Relaxed structures from a DFT study of interstitial Nb in Si (Fd-3m)

They can include metastable forms and reference structures, such as a clean host or a free molecule. Learned potentials proposed many of the starting structures, and made any amorphous part.

A periodic cell (NbSi216, net moment 1 μB), relaxed in HSE06:
217
Lattice="16.3327 0 0 0 0 16.3327 0 -16.3327 0" pbc="T T T"
Si 6.127 -15.653 0.68
Si 0.695 -15.634 0.698
Si 3.41 -12.924 0.682
Si 8.833 -12.917 0.665
Si 14.309 -12.915 0.698
Si 0.687 -10.201 0.682
Si 6.124 -10.203 0.679
Si 11.571 -10.208 0.681
Si 3.407 -7.487 0.679
Si 8.846 -7.486 0.681
Si 14.29 -7.484 0.68
Si 0.694 -4.777 0.665
Si 6.125 -4.764 0.681
Si 11.564 -4.755 0.684
Si 3.403 -2.04 0.681
Si 8.855 -2.046 0.684
Si 11.555 -15.577 0.756
Si 14.367 -2.056 0.756
Si 4.766 -14.291 2.041
Si 2.045 -11.565 2.042
Si 7.481 -11.564 2.041
Si 12.937 -11.561 2.046
Si 4.765 -8.846 2.042
Si 10.207 -8.848 2.041
Si 15.652 -8.844 2.041
Si 2.047 -6.13 2.041
Si 7.486 -6.124 2.043
Si 12.924 -6.126 2.038
Si 4.763 -3.403 2.041
Si 10.206 -3.404 2.047
Si 2.05 -0.674 2.046
Si 7.484 -0.687 2.038
Si 10.162 -14.261 2.072
Si 15.662 -14.282 2.051
Si 15.682 -3.448 2.072
Si 12.933 -0.678 2.126
Si 3.41 -15.651 3.409
Si 8.833 -15.667 3.416
Si 14.309 -15.634 3.417
Si 0.687 -12.924 3.409
Si 6.125 -12.93 3.402
Si 11.58 -12.926 3.407
Si 3.404 -10.206 3.403
Si 8.847 -10.208 3.402
Si 14.292 -10.201 3.409
Si 0.68 -7.486 3.402
Si 6.125 -7.485 3.402
Si 11.567 -7.486 3.403
Si 3.402 -4.763 3.402
Si 8.847 -4.764 3.405
Si 14.276 -4.777 3.416
Si 11.557 -2.054 3.417
Si 0.685 -2.03 3.407
Si 6.124 -2.044 3.403
Si 2.045 -14.29 4.767
Si 7.481 -14.291 4.769
Si 12.936 -14.286 4.772
Si 4.764 -11.568 4.764
Si 10.208 -11.569 4.763
Si 15.653 -11.565 4.767
Si 2.042 -8.846 4.764
Si 7.486 -8.847 4.763
Si 12.93 -8.843 4.767
Si 4.763 -6.125 4.763
Si 10.208 -6.125 4.765
Si 15.652 -6.13 4.769
Si 2.041 -3.403 4.763
Si 7.486 -3.403 4.765
Si 12.925 -3.405 4.773
Si 4.767 -0.681 4.767
Si 10.205 -0.686 4.773
Si 15.657 -0.674 4.772
Si 0.687 -15.651 6.132
Si 6.124 -15.653 6.129
Si 11.571 -15.652 6.125
Si 3.404 -12.929 6.126
Si 8.847 -12.931 6.124
Si 14.292 -12.924 6.132
Si 0.681 -10.206 6.126
Si 6.125 -10.208 6.125
Si 11.57 -10.209 6.123
Si 3.403 -7.485 6.125
Si 8.847 -7.486 6.124
Si 14.29 -7.487 6.129
Si 0.68 -4.763 6.124
Si 6.124 -4.764 6.124
Si 11.568 -4.768 6.131
Si 3.401 -2.041 6.123
Si 8.843 -2.043 6.131
Si 14.291 -2.04 6.125
Si 4.765 -14.29 7.487
Si 10.207 -14.291 7.485
Si 15.652 -14.291 7.488
Si 2.042 -11.568 7.486
Si 7.486 -11.569 7.485
Si 12.93 -11.566 7.489
Si 10.206 -8.851 7.481
Si 4.763 -8.847 7.485
Si 15.653 -8.846 7.487
Si 2.041 -6.125 7.485
Si 7.485 -6.126 7.484
Si 12.93 -6.126 7.489
Si 4.759 -3.404 7.481
Si 10.208 -3.403 7.489
Si 15.652 -3.403 7.485
Si 2.045 -0.681 7.489
Si 7.484 -0.68 7.489
Si 12.93 -0.68 7.487
Si 3.407 -15.653 8.846
Si 8.846 -15.651 8.847
Si 14.29 -15.653 8.849
Si 0.68 -12.93 8.847
Si 6.125 -12.93 8.847
Si 11.567 -12.93 8.846
Si 3.403 -10.208 8.847
Si 8.847 -10.209 8.846
Si 14.29 -10.203 8.846
Si 0.68 -7.485 8.847
Si 6.124 -7.486 8.846
Si 11.569 -7.493 8.839
Si 3.402 -4.764 8.846
Si 8.846 -4.765 8.845
Si 14.292 -4.764 8.847
Si 0.681 -2.043 8.846
Si 6.117 -2.041 8.839
Si 11.57 -2.041 8.849
Si 2.047 -14.291 10.203
Si 7.486 -14.29 10.208
Si 12.924 -14.294 10.206
Si 4.763 -11.569 10.208
Si 10.208 -11.568 10.208
Si 15.652 -11.564 10.203
Si 2.041 -8.847 10.208
Si 7.485 -8.848 10.207
Si 12.93 -8.844 10.206
Si 4.762 -6.126 10.207
Si 10.206 -6.136 10.196
Si 15.653 -6.124 10.208
Si 2.043 -3.403 10.208
Si 7.474 -3.405 10.196
Si 12.935 -3.4 10.206
Si 4.767 -0.68 10.206
Si 10.21 -0.675 10.206
Si 15.649 -0.687 10.206
Si 11.581 -4.785 11.548
Si 8.826 -2.03 11.548
Si 0.694 -15.667 11.555
Si 6.125 -15.651 11.568
Si 11.564 -15.649 11.577
Si 3.402 -12.931 11.569
Si 8.847 -12.928 11.569
Si 14.276 -12.917 11.555
Si 0.68 -10.208 11.569
Si 6.124 -10.209 11.569
Si 11.568 -10.201 11.565
Si 3.402 -7.486 11.569
Si 8.846 -7.487 11.568
Si 14.292 -7.486 11.568
Si 0.683 -4.764 11.569
Si 6.123 -4.765 11.568
Si 3.409 -2.043 11.565
Si 14.294 -2.046 11.577
Si 4.763 -14.291 12.929
Si 10.207 -14.286 12.929
Si 15.683 -14.261 12.884
Si 2.041 -11.569 12.93
Si 7.486 -11.568 12.93
Si 12.925 -11.56 12.928
Si 4.759 -8.851 12.928
Si 10.208 -8.843 12.93
Si 15.652 -8.848 12.929
Si 2.043 -6.125 12.93
Si 7.474 -6.136 12.928
Si 12.935 -6.126 12.932
Si 10.142 -3.468 12.865
Si 4.767 -3.403 12.93
Si 15.657 -3.404 12.929
Si 2.051 -0.685 12.927
Si 7.484 -0.675 12.932
Si 12.906 -0.705 12.913
Si 11.476 -2.134 14.198
Si 3.403 -15.652 14.293
Si 8.855 -15.649 14.286
Si 14.367 -15.577 14.276
Si 0.685 -12.926 14.302
Si 6.124 -12.93 14.289
Si 11.557 -12.916 14.279
Si 3.401 -10.209 14.292
Si 8.843 -10.201 14.29
Si 14.291 -10.208 14.293
Si 0.681 -7.486 14.289
Si 6.117 -7.493 14.291
Si 11.57 -7.483 14.292
Si 3.409 -4.768 14.29
Si 8.826 -4.785 14.303
Si 14.294 -4.755 14.286
Si 0.695 -2.054 14.279
Si 6.127 -2.041 14.292
Si 7.484 -14.294 15.645
Si 10.206 -11.56 15.647
Si 15.649 -6.126 15.645
Si 2.051 -3.405 15.647
Si 12.906 -3.419 15.628
Si 10.191 -0.705 15.628
Si 2.05 -14.286 15.659
Si 12.933 -14.206 15.655
Si 4.767 -11.566 15.652
Si 15.657 -11.561 15.658
Si 2.045 -8.843 15.652
Si 7.484 -8.844 15.652
Si 12.93 -8.845 15.652
Si 4.767 -6.126 15.652
Si 10.21 -6.126 15.657
Si 7.484 -3.4 15.657
Si 4.765 -0.68 15.652
Nb 12.934 -0.677 15.656
Si 15.737 -0.677 15.655

A periodic cell (NbSi216, charge +1, net moment 2 μB), relaxed in HSE06:
217
Lattice="16.3327 0 0 0 0 16.3327 0 -16.3327 0" pbc="T T T"
Si 3.352 -12.864 0.614
Si 8.913 -2.093 0.615
Si 0.67 -15.655 0.677
Si 6.129 -15.648 0.656
Si 11.576 -15.65 0.682
Si 8.852 -12.925 0.675
Si 14.293 -12.929 0.679
Si 0.674 -10.2 0.677
Si 6.128 -10.201 0.682
Si 11.57 -10.207 0.679
Si 3.402 -7.487 0.679
Si 8.848 -7.484 0.679
Si 14.291 -7.486 0.678
Si 0.678 -4.767 0.68
Si 6.122 -4.774 0.677
Si 11.577 -4.771 0.677
Si 3.395 -2.05 0.674
Si 14.29 -2.042 0.679
Si 10.209 -14.281 2.032
Si 15.65 -14.291 2.042
Si 4.644 -14.231 1.982
Si 7.496 -11.568 2.032
Si 12.932 -11.567 2.038
Si 4.763 -8.845 2.042
Si 10.21 -8.845 2.038
Si 15.647 -8.845 2.042
Si 2.036 -6.132 2.039
Si 7.486 -6.127 2.042
Si 12.932 -6.13 2.042
Si 4.744 -3.421 2.023
Si 15.645 -3.409 2.039
Si 7.546 -0.8 1.981
Si 2.022 -0.701 2.023
Si 12.932 -0.681 2.042
Si 2.026 -11.553 2.055
Si 10.225 -3.419 2.055
Nb 6.12 -15.657 3.407
Si 14.29 -15.652 3.403
Si 3.312 -15.634 3.384
Si 8.871 -15.648 3.398
Si 0.67 -12.926 3.406
Si 6.129 -12.905 3.398
Si 11.576 -12.932 3.4
Si 3.404 -10.204 3.406
Si 8.845 -10.201 3.4
Si 14.288 -10.206 3.402
Si 0.678 -7.489 3.403
Si 6.125 -7.487 3.403
Si 11.571 -7.489 3.402
Si 3.397 -4.776 3.4
Si 8.851 -4.774 3.406
Si 14.288 -4.767 3.403
Si 6.143 -2.131 3.385
Si 0.668 -2.047 3.4
Si 11.573 -2.04 3.406
Si 10.233 -11.544 4.747
Si 2.029 -3.415 4.75
Si 2.022 -14.273 4.784
Si 12.932 -14.292 4.764
Si 4.756 -11.572 4.772
Si 15.646 -11.563 4.765
Si 2.04 -8.846 4.766
Si 7.485 -8.845 4.764
Si 12.937 -8.84 4.763
Si 4.764 -6.128 4.764
Si 10.214 -6.131 4.766
Si 15.652 -6.125 4.763
Si 7.505 -3.422 4.784
Si 12.931 -3.405 4.766
Si 4.712 -0.732 4.816
Si 10.205 -0.688 4.772
Si 15.649 -0.681 4.764
Si 7.545 -14.232 4.883
Si 11.573 -15.655 6.123
Si 0.668 -15.65 6.13
Si 3.395 -12.924 6.133
Si 14.29 -12.929 6.126
Si 0.678 -10.206 6.126
Si 6.122 -10.204 6.123
Si 11.582 -10.196 6.128
Si 3.402 -7.486 6.126
Si 8.848 -7.487 6.126
Si 14.294 -7.483 6.126
Si 0.677 -4.767 6.127
Si 6.127 -4.776 6.13
Si 11.571 -4.767 6.126
Si 8.854 -2.05 6.133
Si 14.291 -2.043 6.126
Si 6.143 -15.635 6.215
Si 8.912 -12.865 6.176
Si 3.365 -2.079 6.162
Si 4.744 -14.273 7.505
Si 10.224 -14.304 7.502
Si 15.645 -14.289 7.492
Si 2.036 -11.564 7.492
Si 7.473 -11.553 7.502
Si 12.932 -11.567 7.487
Si 4.761 -8.846 7.488
Si 10.21 -8.845 7.487
Si 15.652 -8.845 7.487
Si 2.041 -6.126 7.486
Si 7.488 -6.132 7.492
Si 12.932 -6.125 7.487
Si 4.778 -3.414 7.497
Si 10.213 -3.409 7.492
Si 15.651 -3.403 7.486
Si 2.03 -0.667 7.498
Si 7.505 -0.701 7.505
Si 12.93 -0.683 7.488
Si 14.288 -15.652 8.85
Si 0.678 -12.93 8.85
Si 3.401 -10.206 8.85
Si 14.292 -10.206 8.848
Si 0.68 -7.485 8.848
Si 6.124 -7.489 8.85
Si 11.571 -7.485 8.848
Si 8.847 -4.767 8.85
Si 14.292 -4.765 8.848
Si 11.571 -2.043 8.85
Si 8.851 -15.655 8.858
Si 3.398 -15.65 8.859
Si 6.122 -12.926 8.858
Si 11.577 -12.926 8.854
Si 8.851 -10.2 8.854
Si 3.4 -4.767 8.85
Si 0.677 -2.044 8.85
Si 6.127 -2.047 8.859
Si 2.036 -14.289 10.215
Si 7.486 -14.291 10.21
Si 12.932 -14.292 10.213
Si 4.762 -11.563 10.214
Si 10.209 -11.568 10.209
Si 15.651 -11.567 10.209
Si 2.041 -8.845 10.208
Si 7.485 -8.845 10.213
Si 12.931 -8.846 10.208
Si 4.765 -6.125 10.208
Si 10.21 -6.126 10.209
Si 15.652 -6.125 10.208
Si 2.041 -3.403 10.209
Si 7.488 -3.408 10.215
Si 12.932 -3.404 10.208
Si 4.764 -0.681 10.211
Si 10.214 -0.682 10.214
Si 15.652 -0.679 10.208
Si 0.678 -15.652 11.572
Si 6.125 -15.652 11.57
Si 11.571 -15.652 11.572
Si 3.402 -12.928 11.571
Si 8.848 -12.929 11.568
Si 14.291 -12.928 11.569
Si 0.679 -10.206 11.568
Si 6.125 -10.206 11.572
Si 11.57 -10.207 11.57
Si 3.401 -7.482 11.566
Si 8.849 -7.486 11.569
Si 14.291 -7.486 11.569
Si 0.68 -4.764 11.569
Si 6.124 -4.766 11.572
Si 11.571 -4.765 11.568
Si 3.402 -2.043 11.569
Si 8.848 -2.042 11.571
Si 14.295 -2.043 11.566
Si 4.763 -14.292 12.929
Si 10.21 -14.288 12.929
Si 15.647 -14.292 12.928
Si 2.041 -11.567 12.928
Si 7.489 -11.567 12.928
Si 12.93 -11.568 12.93
Si 4.765 -8.839 12.923
Si 10.209 -8.846 12.93
Si 15.652 -8.846 12.93
Si 2.041 -6.125 12.929
Si 7.485 -6.13 12.928
Si 12.931 -6.125 12.93
Si 4.761 -3.405 12.93
Si 10.21 -3.403 12.928
Si 15.652 -3.404 12.928
Si 2.039 -0.683 12.93
Si 7.485 -0.681 12.929
Si 12.937 -0.68 12.923
Si 3.404 -15.655 14.287
Si 14.289 -15.652 14.289
Si 8.845 -15.649 14.284
Si 0.673 -12.926 14.284
Si 6.128 -12.931 14.284
Si 11.57 -12.929 14.29
Si 3.399 -10.195 14.278
Si 8.848 -10.207 14.29
Si 14.291 -10.207 14.29
Si 0.68 -7.485 14.289
Si 6.125 -7.488 14.289
Si 11.57 -7.486 14.29
Si 3.401 -4.766 14.29
Si 8.851 -4.771 14.283
Si 14.292 -4.765 14.289
Si 0.678 -2.043 14.29
Si 6.122 -2.04 14.287
Si 11.582 -2.045 14.278
Si 2.025 -14.304 15.636
Si 10.212 -11.565 15.648
Si 4.781 -11.544 15.627
Si 4.762 -6.131 15.647
Si 2.036 -3.409 15.647
Si 7.473 -3.419 15.636
Si 10.233 -0.664 15.627
Si 15.646 -0.682 15.647
Si 7.496 -14.281 15.651
Si 12.932 -14.288 15.651
Si 15.651 -11.568 15.651
Si 2.041 -8.845 15.651
Si 7.489 -8.845 15.651
Si 12.93 -8.847 15.651
Si 10.209 -6.126 15.651
Si 15.651 -6.126 15.651
Si 12.932 -3.403 15.651
Si 4.756 -0.688 15.655

A periodic cell (NbSi216, charge +2, net moment 3 μB), relaxed in HSE06:
217
Lattice="16.3327 0 0 0 0 16.3327 0 -16.3327 0" pbc="T T T"
Si 6.125 -15.652 0.615
Si 3.335 -12.862 0.613
Si 8.915 -2.109 0.613
Si 0.669 -15.652 0.678
Si 11.581 -15.652 0.678
Si 8.857 -12.92 0.67
Si 14.292 -12.928 0.678
Si 0.671 -10.198 0.674
Si 6.125 -10.196 0.678
Si 11.572 -10.205 0.679
Si 3.401 -7.486 0.678
Si 8.849 -7.486 0.678
Si 14.291 -7.486 0.677
Si 0.678 -4.767 0.679
Si 6.125 -4.776 0.678
Si 11.579 -4.774 0.674
Si 3.393 -2.051 0.67
Si 14.291 -2.044 0.678
Si 10.223 -14.272 2.022
Si 15.647 -14.29 2.041
Si 4.683 -14.211 1.961
Si 7.505 -11.554 2.023
Si 12.934 -11.564 2.037
Si 4.763 -8.842 2.041
Si 10.213 -8.843 2.037
Si 15.648 -8.843 2.042
Si 2.037 -6.129 2.037
Si 7.487 -6.13 2.041
Si 12.934 -6.129 2.042
Si 4.745 -3.417 2.023
Si 15.648 -3.407 2.037
Si 7.567 -0.761 1.961
Si 2.027 -0.699 2.023
Si 12.935 -0.681 2.041
Si 2.02 -11.547 2.057
Si 10.23 -3.424 2.057
Si 3.337 -15.652 3.403
Nb 6.125 -15.652 3.403
Si 8.913 -15.652 3.402
Si 14.291 -15.652 3.402
Si 0.669 -12.928 3.402
Si 6.125 -12.865 3.402
Si 11.581 -12.928 3.402
Si 3.4 -10.196 3.402
Si 8.849 -10.196 3.402
Si 14.291 -10.206 3.402
Si 0.678 -7.486 3.402
Si 6.125 -7.486 3.402
Si 11.572 -7.486 3.402
Si 3.4 -4.776 3.402
Si 8.85 -4.776 3.402
Si 14.291 -4.766 3.402
Si 6.125 -2.107 3.402
Si 0.668 -2.044 3.403
Si 11.581 -2.044 3.402
Si 10.23 -11.547 4.748
Si 2.02 -3.424 4.748
Si 2.027 -14.272 4.783
Si 12.935 -14.29 4.764
Si 7.567 -14.211 4.844
Si 4.745 -11.554 4.782
Si 15.648 -11.564 4.767
Si 2.037 -8.843 4.767
Si 7.487 -8.842 4.764
Si 12.934 -8.843 4.763
Si 4.763 -6.13 4.764
Si 10.213 -6.129 4.767
Si 15.648 -6.129 4.763
Si 7.505 -3.417 4.782
Si 12.934 -3.407 4.767
Si 4.683 -0.761 4.844
Si 10.223 -0.699 4.782
Si 15.647 -0.681 4.764
Si 0.668 -15.652 6.127
Si 11.581 -15.652 6.127
Si 3.393 -12.92 6.134
Si 14.291 -12.928 6.127
Si 0.678 -10.205 6.126
Si 6.125 -10.196 6.127
Si 11.579 -10.198 6.13
Si 3.401 -7.486 6.127
Si 8.849 -7.486 6.127
Si 14.291 -7.486 6.127
Si 0.671 -4.774 6.131
Si 6.125 -4.776 6.127
Si 11.572 -4.767 6.126
Si 8.857 -2.051 6.135
Si 14.291 -2.044 6.127
Si 6.125 -15.652 6.19
Si 8.915 -12.862 6.192
Si 3.335 -2.109 6.192
Si 4.745 -14.272 7.501
Si 10.23 -14.307 7.507
Si 15.648 -14.287 7.49
Si 2.033 -11.56 7.494
Si 12.933 -11.567 7.487
Si 7.47 -11.547 7.507
Si 4.76 -8.843 7.49
Si 10.21 -8.844 7.487
Si 15.651 -8.845 7.488
Si 2.04 -6.128 7.487
Si 7.49 -6.129 7.49
Si 12.932 -6.126 7.488
Si 4.78 -3.424 7.507
Si 10.217 -3.411 7.494
Si 15.649 -3.404 7.488
Si 2.02 -0.665 7.507
Si 7.505 -0.699 7.5
Si 12.934 -0.684 7.49
Si 14.291 -15.652 8.849
Si 0.678 -12.928 8.85
Si 3.401 -10.205 8.85
Si 14.292 -10.206 8.849
Si 0.679 -7.486 8.849
Si 6.125 -7.486 8.849
Si 11.571 -7.485 8.849
Si 8.849 -4.767 8.85
Si 14.291 -4.766 8.849
Si 11.572 -2.043 8.85
Si 3.4 -15.652 8.859
Si 8.85 -15.652 8.859
Si 6.125 -12.927 8.859
Si 11.579 -12.924 8.857
Si 8.853 -10.198 8.857
Si 3.397 -4.774 8.857
Si 0.671 -2.047 8.857
Si 6.125 -2.044 8.859
Si 2.037 -14.287 10.212
Si 7.487 -14.29 10.213
Si 12.934 -14.292 10.212
Si 4.76 -11.564 10.212
Si 10.21 -11.567 10.211
Si 15.651 -11.567 10.209
Si 2.04 -8.845 10.209
Si 7.485 -8.843 10.212
Si 12.931 -8.846 10.208
Si 4.765 -6.129 10.212
Si 10.21 -6.126 10.209
Si 15.652 -6.125 10.209
Si 2.04 -3.404 10.211
Si 7.49 -3.407 10.212
Si 12.932 -3.405 10.209
Si 4.763 -0.681 10.213
Si 10.213 -0.684 10.212
Si 15.648 -0.68 10.212
Si 0.678 -15.652 11.569
Si 6.125 -15.652 11.569
Si 11.572 -15.652 11.569
Si 3.401 -12.928 11.569
Si 8.849 -12.928 11.569
Si 14.291 -12.927 11.569
Si 0.679 -10.206 11.568
Si 6.125 -10.205 11.569
Si 11.571 -10.206 11.569
Si 3.4 -7.486 11.569
Si 8.85 -7.486 11.569
Si 14.291 -7.486 11.569
Si 0.679 -4.766 11.569
Si 6.125 -4.766 11.569
Si 11.571 -4.766 11.568
Si 3.401 -2.044 11.569
Si 8.849 -2.044 11.569
Si 14.291 -2.044 11.569
Si 4.763 -14.29 12.925
Si 10.213 -14.287 12.926
Si 15.648 -14.292 12.926
Si 2.04 -11.567 12.927
Si 7.49 -11.564 12.926
Si 12.932 -11.567 12.929
Si 4.765 -8.843 12.926
Si 10.21 -8.845 12.929
Si 15.652 -8.846 12.929
Si 2.04 -6.126 12.929
Si 7.485 -6.129 12.926
Si 12.931 -6.125 12.929
Si 4.76 -3.407 12.926
Si 10.21 -3.404 12.927
Si 15.651 -3.405 12.929
Si 2.037 -0.684 12.926
Si 7.487 -0.681 12.925
Si 12.934 -0.68 12.926
Si 3.4 -15.652 14.279
Si 8.85 -15.652 14.279
Si 14.291 -15.652 14.288
Si 0.671 -12.924 14.281
Si 6.125 -12.927 14.279
Si 11.572 -12.928 14.288
Si 3.397 -10.198 14.281
Si 8.849 -10.205 14.288
Si 14.291 -10.206 14.289
Si 0.679 -7.485 14.289
Si 6.125 -7.486 14.289
Si 11.571 -7.486 14.289
Si 3.401 -4.767 14.288
Si 8.853 -4.774 14.281
Si 14.292 -4.766 14.289
Si 0.678 -2.043 14.288
Si 6.125 -2.044 14.279
Si 11.579 -2.047 14.281
Si 2.02 -14.307 15.63
Si 7.505 -14.272 15.637
Si 12.935 -14.287 15.647
Si 10.217 -11.56 15.644
Si 4.78 -11.547 15.63
Si 7.49 -8.843 15.647
Si 12.932 -8.845 15.65
Si 4.76 -6.129 15.647
Si 15.651 -6.126 15.65
Si 2.033 -3.411 15.644
Si 7.47 -3.424 15.63
Si 4.745 -0.699 15.637
Si 10.23 -0.665 15.63
Si 15.648 -0.684 15.647
Si 15.649 -11.567 15.65
Si 2.04 -8.844 15.65
Si 10.21 -6.128 15.65
Si 12.933 -3.404 15.65

A periodic cell (NbSi216, charge -1), relaxed in HSE06:
217
Lattice="16.3327 0 0 0 0 16.3327 0 -16.3327 0" pbc="T T T"
Si 6.129 -15.654 0.679
Si 0.678 -15.646 0.686
Si 11.513 -15.596 0.736
Si 3.406 -12.928 0.681
Si 8.838 -12.921 0.667
Si 14.297 -12.933 0.686
Si 0.682 -10.204 0.681
Si 6.123 -10.206 0.679
Si 11.571 -10.212 0.679
Si 3.405 -7.488 0.679
Si 8.845 -7.489 0.681
Si 14.29 -7.482 0.679
Si 0.689 -4.772 0.667
Si 6.121 -4.766 0.681
Si 11.563 -4.761 0.686
Si 14.347 -2.097 0.736
Si 3.399 -2.04 0.679
Si 8.85 -2.047 0.686
Si 4.767 -14.292 2.041
Si 15.654 -14.289 2.044
Si 2.042 -11.569 2.042
Si 7.483 -11.566 2.039
Si 12.939 -11.567 2.041
Si 4.764 -8.847 2.042
Si 10.209 -8.85 2.041
Si 15.651 -8.844 2.041
Si 2.044 -6.127 2.039
Si 7.486 -6.125 2.041
Si 12.921 -6.127 2.041
Si 4.761 -3.402 2.041
Si 10.206 -3.405 2.044
Si 2.044 -0.672 2.041
Si 7.484 -0.689 2.041
Si 10.177 -14.26 2.073
Si 15.683 -3.434 2.073
Si 12.93 -0.68 2.087
Si 3.406 -15.652 3.404
Si 8.838 -15.666 3.411
Si 14.297 -15.646 3.4
Si 0.68 -12.931 3.402
Si 6.126 -12.931 3.401
Si 11.582 -12.921 3.411
Si 3.402 -10.208 3.402
Si 8.848 -10.209 3.401
Si 14.291 -10.204 3.404
Si 0.679 -7.485 3.401
Si 6.125 -7.486 3.402
Si 11.569 -7.489 3.404
Si 3.401 -4.763 3.401
Si 8.848 -4.763 3.402
Si 14.278 -4.772 3.411
Si 0.689 -2.028 3.411
Si 6.121 -2.042 3.404
Si 11.563 -2.047 3.4
Si 2.042 -14.291 4.764
Si 7.483 -14.293 4.766
Si 12.939 -14.292 4.766
Si 4.764 -11.57 4.763
Si 10.21 -11.566 4.766
Si 15.652 -11.569 4.764
Si 2.041 -8.847 4.763
Si 7.487 -8.847 4.763
Si 12.93 -8.847 4.766
Si 4.763 -6.124 4.763
Si 10.208 -6.125 4.764
Si 15.65 -6.127 4.766
Si 2.044 -3.4 4.766
Si 7.486 -3.403 4.764
Si 12.921 -3.402 4.766
Si 4.764 -0.681 4.766
Si 10.209 -0.689 4.766
Si 15.651 -0.672 4.766
Si 0.682 -15.652 6.128
Si 6.123 -15.653 6.127
Si 11.571 -15.654 6.121
Si 3.402 -12.931 6.124
Si 8.848 -12.931 6.124
Si 14.291 -12.928 6.128
Si 0.68 -10.208 6.124
Si 6.125 -10.208 6.124
Si 11.57 -10.206 6.127
Si 3.402 -7.485 6.124
Si 8.848 -7.485 6.124
Si 14.29 -7.488 6.127
Si 0.679 -4.762 6.123
Si 6.125 -4.763 6.124
Si 11.569 -4.766 6.128
Si 3.405 -2.04 6.127
Si 8.845 -2.042 6.128
Si 14.29 -2.04 6.121
Si 4.764 -14.291 7.486
Si 10.209 -14.292 7.483
Si 15.651 -14.292 7.489
Si 2.041 -11.57 7.486
Si 7.487 -11.57 7.485
Si 12.93 -11.567 7.486
Si 4.764 -8.847 7.486
Si 10.208 -8.847 7.486
Si 15.652 -8.847 7.486
Si 2.041 -6.124 7.485
Si 7.487 -6.124 7.486
Si 12.93 -6.127 7.486
Si 4.764 -3.403 7.486
Si 10.209 -3.402 7.489
Si 15.651 -3.402 7.483
Si 2.044 -0.681 7.486
Si 7.484 -0.681 7.486
Si 12.93 -0.681 7.486
Si 3.405 -15.653 8.845
Si 8.845 -15.652 8.843
Si 0.679 -12.931 8.848
Si 6.125 -12.931 8.847
Si 11.569 -12.928 8.843
Si 3.402 -10.208 8.847
Si 8.848 -10.208 8.847
Si 14.29 -10.206 8.845
Si 0.68 -7.486 8.847
Si 6.125 -7.485 8.847
Si 11.57 -7.488 8.845
Si 3.402 -4.763 8.847
Si 8.848 -4.763 8.848
Si 14.291 -4.766 8.843
Si 0.682 -2.042 8.843
Si 6.123 -2.04 8.845
Si 14.29 -15.654 8.851
Si 11.571 -2.04 8.851
Si 2.044 -14.293 10.205
Si 7.486 -14.291 10.208
Si 12.921 -14.292 10.206
Si 4.763 -11.57 10.209
Si 10.208 -11.569 10.208
Si 15.65 -11.566 10.205
Si 2.041 -8.847 10.209
Si 7.487 -8.847 10.209
Si 12.93 -8.847 10.206
Si 4.764 -6.124 10.209
Si 10.21 -6.127 10.205
Si 15.652 -6.125 10.208
Si 2.042 -3.403 10.208
Si 7.483 -3.4 10.205
Si 12.939 -3.402 10.206
Si 4.764 -0.681 10.206
Si 10.209 -0.672 10.206
Si 15.651 -0.689 10.206
Si 0.689 -15.666 11.56
Si 6.121 -15.652 11.567
Si 11.563 -15.646 11.572
Si 3.401 -12.931 11.57
Si 8.847 -12.931 11.57
Si 14.278 -12.921 11.56
Si 0.679 -10.209 11.57
Si 6.125 -10.208 11.57
Si 11.569 -10.204 11.567
Si 3.402 -7.486 11.57
Si 8.848 -7.485 11.57
Si 14.291 -7.489 11.567
Si 0.68 -4.763 11.57
Si 6.126 -4.763 11.57
Si 11.583 -4.772 11.56
Si 3.406 -2.042 11.567
Si 8.838 -2.028 11.56
Si 14.297 -2.047 11.572
Si 4.761 -14.292 12.931
Si 10.206 -14.289 12.928
Si 15.683 -14.26 12.899
Si 2.044 -11.566 12.932
Si 7.486 -11.569 12.93
Si 12.921 -11.567 12.931
Si 15.651 -8.85 12.931
Si 4.764 -8.847 12.93
Si 10.209 -8.844 12.931
Si 2.042 -6.125 12.93
Si 7.483 -6.127 12.932
Si 12.939 -6.127 12.931
Si 4.767 -3.402 12.931
Si 10.177 -3.434 12.899
Si 15.654 -3.405 12.928
Si 2.044 -0.689 12.931
Si 7.484 -0.672 12.931
Si 12.93 -0.681 12.884
Si 14.347 -15.596 14.235
Si 11.513 -2.097 14.235
Si 3.399 -15.654 14.293
Si 8.85 -15.646 14.285
Si 0.689 -12.921 14.305
Si 6.121 -12.928 14.291
Si 11.563 -12.933 14.285
Si 3.405 -10.206 14.292
Si 8.845 -10.204 14.291
Si 14.29 -10.212 14.293
Si 0.682 -7.489 14.291
Si 6.123 -7.488 14.292
Si 11.571 -7.482 14.293
Si 3.406 -4.766 14.291
Si 8.838 -4.772 14.305
Si 14.297 -4.761 14.285
Si 0.678 -2.047 14.285
Si 6.129 -2.04 14.293
Si 7.484 -14.292 15.643
Si 10.209 -11.567 15.643
Si 15.651 -6.127 15.643
Si 2.044 -3.402 15.643
Si 2.044 -14.292 15.661
Si 12.93 -14.246 15.652
Si 4.764 -11.567 15.652
Si 15.651 -11.567 15.661
Si 2.044 -8.847 15.652
Si 7.484 -8.847 15.652
Si 12.93 -8.847 15.652
Si 4.764 -6.127 15.652
Si 10.209 -6.127 15.661
Si 7.484 -3.402 15.661
Si 12.93 -3.448 15.652
Si 4.764 -0.681 15.652
Si 10.162 -0.68 15.652
Nb 12.93 -0.68 15.652
Si 15.698 -0.681 15.652
